Relaxed point defects in Cu2BeSnSe4 (I-4)

Each is one defect in a periodic cell, named by the atoms that it adds and removes. Nearby atoms may have rearranged, and its site needn't be the most stable one. Unless it was free, the lattice is the bulk crystal's, which may come from another functional.

One interstitial O atom (Be6Cu12OSe24Sn6, charge -2), loosely relaxed in r2SCAN:
49
Lattice="2.7966 -8.3898 -5.5078 2.7966 8.3898 -5.5078 8.3898 -2.7966 5.5078" pbc="T T T"
Cu 5.676 -2.782 -8.23
Se 9.992 -1.333 -6.788
Se 4.374 4.24 -6.797
Se 6.903 -4.176 -6.727
Se 4.391 -1.375 -6.748
Se 6.871 1.439 -6.73
Cu 8.393 -2.659 -5.58
Be 5.567 -5.578 -5.53
Be 5.605 0.045 -5.494
Cu 2.871 2.826 -5.548
Cu 2.911 -2.726 -5.417
Be 11.205 0.039 -5.404
Se 6.928 -6.827 -4.3
Se 6.993 -1.214 -4.271
Se 4.205 1.285 -4.274
Se 7.012 4.381 -4.3
Se 4.191 6.877 -4.271
Se 4.27 -4.292 -4.23
Se 9.751 -4.105 -4.242
Se 12.638 -1.23 -4.235
Se 9.798 1.299 -4.214
Sn 5.592 -8.355 -2.774
Cu 8.605 -5.804 -2.75
Cu 2.846 -5.546 -2.765
Cu 8.401 0.012 -2.765
Sn 5.615 2.838 -2.783
Sn 5.652 -2.762 -2.692
Sn 11.223 -2.734 -2.728
Cu 2.776 0.107 -2.721
Se 7.251 -4.273 -1.341
Se 4.024 -1.353 -1.258
Se 7.087 1.376 -1.327
Se 1.5 1.494 -1.281
Se 9.663 -1.355 -1.222
Se 9.645 4.201 -1.21
Se 9.727 -6.988 -0.961
Cu 5.66 -5.532 -0.024
Be 8.439 -2.855 -0.024
Be 2.8 -2.757 -0.015
Cu 5.602 -0.029 0
Be 7.887 2.271 0.682
Se 7.031 -1.662 1.168
Se 9.858 -4.008 1.26
Se 9.957 1.54 1.273
O 7.031 1.416 1.6
Sn 8.242 0.133 2.647
Sn 8.383 -5.477 2.785
Cu 5.683 -2.826 2.76
Cu 8.404 -2.766 5.414

One interstitial O atom (Be6Cu12OSe24Sn6), loosely relaxed in r2SCAN:
49
Lattice="2.7966 -8.3898 -5.5078 2.7966 8.3898 -5.5078 8.3898 -2.7966 5.5078" pbc="T T T"
Cu 5.578 -2.77 -8.275
Se 7.116 1.854 -7.114
Se 6.853 -4.184 -6.801
Se 9.838 -1.375 -6.785
Se 4.276 4.214 -6.768
Se 4.347 -1.389 -6.743
O 6.775 0.73 -5.777
Be 5.636 -5.582 -5.55
Cu 2.809 -2.805 -5.525
Cu 8.348 -2.819 -5.51
Be 11.119 0.007 -5.542
Cu 2.789 2.831 -5.479
Be 5.555 5.602 -5.519
Be 5.551 -0.029 -5.337
Se 7.108 -6.834 -4.397
Se 4.229 -4.352 -4.28
Se 9.797 -4.311 -4.298
Se 12.513 -1.263 -4.311
Se 9.716 1.253 -4.31
Se 6.952 4.328 -4.304
Se 4.163 6.866 -4.285
Se 6.951 -1.386 -4.152
Se 4.076 1.244 -4.202
Sn 5.674 -8.339 -2.926
Cu 2.636 -5.492 -2.883
Cu 8.452 -5.617 -2.812
Cu 8.4 -0.054 -2.785
Sn 5.578 2.764 -2.785
Sn 11.119 2.803 -2.795
Cu 8.318 5.618 -2.787
Sn 5.603 -2.876 -2.664
Sn 11.181 -2.798 -2.737
Cu 2.75 -0.02 -2.683
Se 7.305 -4.163 -1.256
Se 7.182 1.394 -1.301
Se 9.6 4.224 -1.279
Se 9.638 -6.996 -1.237
Se 4.049 -1.423 -1.221
Se 9.68 -1.357 -1.223
Se 1.514 1.405 -1.213
Cu 5.684 -0.051 -0.085
Cu 5.746 -5.388 -0.006
Be 8.46 -2.754 0.025
Be 8.381 2.815 -0.026
Cu 11.147 5.585 -0.024
Se 9.768 1.574 1.245
Se 9.81 -4.07 1.261
Se 7.009 -1.553 1.251
Sn 8.389 0.014 2.759

One interstitial O atom (Be6Cu12OSe24Sn6, charge -1, atomic moments summing to 0.9 μB), loosely relaxed in r2SCAN:
49
Lattice="2.7966 -8.3898 -5.5078 2.7966 8.3898 -5.5078 8.3898 -2.7966 5.5078" pbc="T T T"
Cu 5.663 -2.777 -8.259
Se 4.387 -1.374 -6.755
Se 9.999 -1.336 -6.801
Se 4.377 4.241 -6.8
Se 6.899 -4.162 -6.741
Se 6.868 1.429 -6.737
Cu 8.377 -2.631 -5.595
Cu 2.866 2.84 -5.554
Be 5.563 -5.57 -5.544
Be 5.591 0.052 -5.497
Cu 2.91 -2.727 -5.424
Be 11.19 0.026 -5.399
Se 6.909 -6.823 -4.295
Se 9.738 -4.086 -4.262
Se 6.987 -1.202 -4.27
Se 4.193 1.293 -4.274
Se 7.025 4.369 -4.297
Se 4.203 6.879 -4.294
Se 4.246 -4.315 -4.236
Se 12.625 -1.258 -4.243
Se 9.803 1.294 -4.203
O 9.781 -6.946 -3.853
Sn 5.581 -8.369 -2.771
Cu 2.826 -5.571 -2.76
Cu 8.4 0.009 -2.762
Sn 5.616 2.838 -2.784
Cu 8.657 -5.757 -2.742
Sn 5.667 -2.791 -2.743
Sn 11.226 -2.731 -2.71
Cu 2.797 0.097 -2.704
Se 7.259 -4.287 -1.308
Se 4.09 -1.377 -1.26
Se 7.093 1.385 -1.328
Se 1.502 1.488 -1.277
Se 9.66 -1.352 -1.227
Se 9.652 4.2 -1.218
Se 9.747 -7.008 -0.948
Cu 5.652 -5.566 -0.012
Be 2.822 -2.767 -0.022
Be 8.467 -2.838 -0.014
Cu 5.62 -0.002 0.031
Be 7.832 2.275 0.691
Se 7.036 -1.635 1.187
Se 9.913 1.554 1.245
Se 9.865 -4.013 1.269
Sn 8.274 0.129 2.655
Sn 8.384 -5.48 2.792
Cu 5.684 -2.825 2.757
Cu 8.404 -2.768 5.406
